Relaxed structures: YCuOSe

Films of YCuOSe with (100) faces were cut to different thicknesses. Each has the bulk's composition, and bare surfaces. The in-plane lattice was held at the bulk's, and all atoms relaxed.

YCuOSe (P4/nmm), relaxed in r2SCAN+D3(BJ)-ATM:
{"group": "P4/nmm", "origin": 2, "cell": {"a": 3.859, "c": 8.679}, "sites": [["Cu", "2a", 0.25, 0.75, 0], ["O", "2b", 0.25, 0.75, 0.5], ["Se", "2c", 0.25, 0.25, 0.182], ["Y", "2c", 0.25, 0.25, 0.6287]]}

The (100) surface of YCuOSe (P4/nmm), 3.8 Å film, relaxed in HSE06:
8
Lattice="3.8751 0 0 0 8.781 0 0 0 14.9209" pbc="T T F"
Se 1.938 7.5 6.04
O 0 3.792 6.651
Cu 0 8.713 6.743
Y 1.938 3.056 7.408
Y 0 5.725 7.513
Cu 1.938 0.068 8.178
O 1.938 4.989 8.27
Se 0 1.281 8.881

The (100) surface of YCuOSe (P4/nmm), 3.8 Å film, relaxed in PBEsol:
8
Lattice="3.8419 0 0 0 8.5801 0 0 0 14.9209" pbc="T T F"
Se 1.921 7.365 5.991
O 0 3.704 6.636
Cu 0 8.499 6.781
Y 1.921 2.956 7.382
Y 0 5.625 7.539
Cu 1.921 0.081 8.14
O 1.921 4.876 8.285
Se 0 1.216 8.93

The (100) surface of YCuOSe (P4/nmm), 3.8 Å film, relaxed in r2SCAN:
8
Lattice="3.8709 0 0 0 8.7404 0 0 0 14.9209" pbc="T T F"
Se 1.935 7.482 6.01
O 0 3.78 6.635
Cu 0 8.624 6.793
Y 1.935 3.029 7.388
Y 0 5.711 7.533
Cu 1.935 0.116 8.128
O 1.935 4.961 8.286
Se 0 1.258 8.911

The (100) surface of YCuOSe (P4/nmm), 3.8 Å film, relaxed in r2SCAN+D3(BJ)-ATM:
8
Lattice="3.8584 0 0 0 8.6796 0 0 0 14.9209" pbc="T T F"
Se 1.929 7.443 5.994
O 0 3.747 6.634
Cu 0 8.589 6.784
Y 1.929 2.998 7.392
Y 0 5.682 7.529
Cu 1.929 0.09 8.136
O 1.929 4.932 8.287
Se 0 1.237 8.927

The (100) surface of YCuOSe (P4/nmm), 5.8 Å film, relaxed in HSE06:
12
Lattice="3.8751 0 0 0 8.781 0 0 0 16.8419" pbc="T T F"
Se 1.938 7.328 6.263
O 0 4.27 6.476
Y 1.938 3.421 6.684
Cu 0 8.579 6.862
Se 0 1.719 8.421
O 1.938 4.619 8.421
Y 0 5.702 8.421
Cu 1.938 8.269 8.421
Cu 0 8.579 9.98
Y 1.938 3.421 10.158
O 0 4.27 10.366
Se 1.938 7.328 10.579

The (100) surface of YCuOSe (P4/nmm), 5.8 Å film, relaxed in PBEsol:
12
Lattice="3.8419 0 0 0 8.5801 0 0 0 16.8419" pbc="T T F"
Se 1.921 7.21 6.233
O 0 4.182 6.48
Y 1.921 3.293 6.688
Cu 0 8.395 6.927
Se 0 1.694 8.421
O 1.921 4.5 8.421
Y 0 5.574 8.421
Cu 1.921 8.03 8.421
Cu 0 8.395 9.915
Y 1.921 3.293 10.154
O 0 4.182 10.361
Se 1.921 7.21 10.609

The (100) surface of YCuOSe (P4/nmm), 5.8 Å film, relaxed in r2SCAN:
12
Lattice="3.8709 0 0 0 8.7404 0 0 0 16.8419" pbc="T T F"
Se 1.935 7.359 6.223
O 0 4.259 6.472
Y 1.935 3.378 6.676
Cu 0 8.543 6.946
Se 0 1.728 8.421
O 1.935 4.59 8.421
Y 0 5.667 8.421
Cu 1.935 8.127 8.421
Cu 0 8.543 9.896
Y 1.935 3.378 10.165
O 0 4.259 10.369
Se 1.935 7.359 10.619

The (100) surface of YCuOSe (P4/nmm), 5.8 Å film, relaxed in r2SCAN+D3(BJ)-ATM:
12
Lattice="3.8584 0 0 0 8.6796 0 0 0 16.8419" pbc="T T F"
Se 1.929 7.299 6.228
O 0 4.23 6.466
Y 1.929 3.345 6.674
Cu 0 8.489 6.937
Se 0 1.715 8.421
O 1.929 4.553 8.421
Y 0 5.634 8.421
Cu 1.929 8.096 8.421
Cu 0 8.489 9.905
Y 1.929 3.345 10.168
O 0 4.23 10.376
Se 1.929 7.299 10.614

The (100) surface of YCuOSe (P4/nmm), 7.7 Å film, relaxed in HSE06:
16
Lattice="3.8751 0 0 0 8.781 0 0 0 18.7628" pbc="T T F"
O 0 4.021 6.442
Se 1.938 7.02 6.426
Y 1.938 3.129 6.741
Cu 0 8.288 6.851
Se 0 1.487 8.239
Y 0 5.415 8.191
O 1.938 4.326 8.457
Cu 1.938 8.514 8.45
Cu 0 0.267 10.312
O 0 4.455 10.306
Se 1.938 7.294 10.524
Y 1.938 3.366 10.572
Cu 1.938 0.493 11.912
Y 0 5.652 12.022
Se 0 1.761 12.337
O 1.938 4.76 12.321

The (100) surface of YCuOSe (P4/nmm), 7.7 Å film, relaxed in PBEsol:
16
Lattice="3.8419 0 0 0 8.5801 0 0 0 18.7628" pbc="T T F"
O 0 4.023 6.445
Se 1.921 7.003 6.427
Y 1.921 3.115 6.735
Cu 0 8.204 6.978
Y 0 5.387 8.248
Se 0 1.577 8.339
O 1.921 4.287 8.459
Cu 1.921 8.398 8.512
Cu 0 0.182 10.251
O 0 4.293 10.304
Se 1.921 7.003 10.424
Y 1.921 3.193 10.514
Cu 1.921 0.376 11.785
Y 0 5.465 12.028
Se 0 1.577 12.335
O 1.921 4.558 12.317

The (100) surface of YCuOSe (P4/nmm), 7.7 Å film, relaxed in r2SCAN:
16
Lattice="3.8709 0 0 0 8.7404 0 0 0 18.7628" pbc="T T F"
O 0 4.07 6.429
Se 1.935 7.086 6.428
Y 1.935 3.163 6.719
Cu 0 8.297 6.969
Y 0 5.446 8.223
Se 0 1.555 8.276
O 1.935 4.346 8.452
Cu 1.935 8.497 8.505
Cu 0 0.244 10.258
O 0 4.394 10.31
Y 1.935 3.294 10.54
Se 1.935 7.185 10.486
Cu 1.935 0.444 11.794
Y 0 5.577 12.044
Se 0 1.654 12.335
O 1.935 4.671 12.333

The (100) surface of YCuOSe (P4/nmm), 7.7 Å film, relaxed in r2SCAN+D3(BJ)-ATM:
16
Lattice="3.8584 0 0 0 8.6796 0 0 0 18.7628" pbc="T T F"
O 0 4.051 6.427
Se 1.929 7.061 6.426
Y 1.929 3.142 6.718
Cu 0 8.271 6.973
Y 0 5.425 8.232
Se 0 1.569 8.313
O 1.929 4.323 8.451
Cu 1.929 8.477 8.505
Cu 0 0.203 10.258
O 0 4.357 10.312
Se 1.929 7.11 10.45
Y 1.929 3.255 10.531
Cu 1.929 0.408 11.79
Y 0 5.537 12.045
Se 0 1.618 12.337
O 1.929 4.628 12.336

The (100) surface of YCuOSe (P4/nmm), 9.6 Å film, relaxed in HSE06:
20
Lattice="3.8751 0 0 0 8.781 0 0 0 20.6838" pbc="T T F"
O 0 4.154 6.429
Se 1.938 7.276 6.374
Y 1.938 3.279 6.706
Cu 0 8.518 6.877
Y 0 5.617 8.242
Se 0 1.67 8.426
O 1.938 4.516 8.385
Cu 1.938 8.687 8.457
Y 1.938 3.48 10.342
O 0 4.548 10.342
Se 1.938 7.177 10.342
Cu 0 8.77 10.342
Cu 1.938 8.687 12.227
Se 0 1.67 12.258
O 1.938 4.516 12.299
Y 0 5.617 12.442
Cu 0 8.518 13.807
Y 1.938 3.279 13.978
O 0 4.154 14.255
Se 1.938 7.276 14.309

The (100) surface of YCuOSe (P4/nmm), 9.6 Å film, relaxed in PBEsol:
20
Lattice="3.8419 0 0 0 8.5801 0 0 0 20.6838" pbc="T T F"
O 0 4.028 6.429
Se 1.921 7.203 6.372
Y 1.921 3.121 6.725
Cu 0 8.379 6.992
Y 0 5.504 8.226
O 1.921 4.41 8.371
Se 0 1.653 8.52
Cu 1.921 8.474 8.527
Y 1.921 3.385 10.342
O 0 4.473 10.342
Se 1.921 6.949 10.342
Cu 0 8.506 10.342
Se 0 1.653 12.164
Cu 1.921 8.474 12.157
O 1.921 4.41 12.313
Y 0 5.504 12.458
Cu 0 8.379 13.692
Y 1.921 3.121 13.958
O 0 4.028 14.255
Se 1.921 7.203 14.312

The (100) surface of YCuOSe (P4/nmm), 9.6 Å film, relaxed in r2SCAN:
20
Lattice="3.8709 0 0 0 8.7404 0 0 0 20.6838" pbc="T T F"
O 0 4.124 6.41
Se 1.935 7.303 6.367
Y 1.935 3.226 6.696
Cu 0 8.488 6.975
Y 0 5.596 8.226
O 1.935 4.492 8.369
Se 0 1.672 8.463
Cu 1.935 8.635 8.497
Y 1.935 3.453 10.342
O 0 4.537 10.342
Se 1.935 7.123 10.342
Cu 0 8.709 10.342
Se 0 1.672 12.221
Cu 1.935 8.635 12.186
O 1.935 4.492 12.315
Y 0 5.596 12.458
Cu 0 8.488 13.709
Y 1.935 3.226 13.988
O 0 4.124 14.274
Se 1.935 7.303 14.317

The (100) surface of YCuOSe (P4/nmm), 9.6 Å film, relaxed in r2SCAN+D3(BJ)-ATM:
20
Lattice="3.8584 0 0 0 8.6796 0 0 0 20.6838" pbc="T T F"
O 0 4.088 6.405
Se 1.929 7.262 6.373
Y 1.929 3.187 6.696
Cu 0 8.447 6.985
Y 0 5.559 8.228
O 1.929 4.455 8.367
Se 0 1.667 8.485
Cu 1.929 8.585 8.514
Y 1.929 3.42 10.342
O 0 4.509 10.342
Se 1.929 7.057 10.342
Cu 0 8.634 10.342
Se 0 1.667 12.199
Cu 1.929 8.585 12.17
O 1.929 4.455 12.316
Y 0 5.559 12.455
Cu 0 8.447 13.699
Y 1.929 3.187 13.988
O 0 4.088 14.279
Se 1.929 7.262 14.31
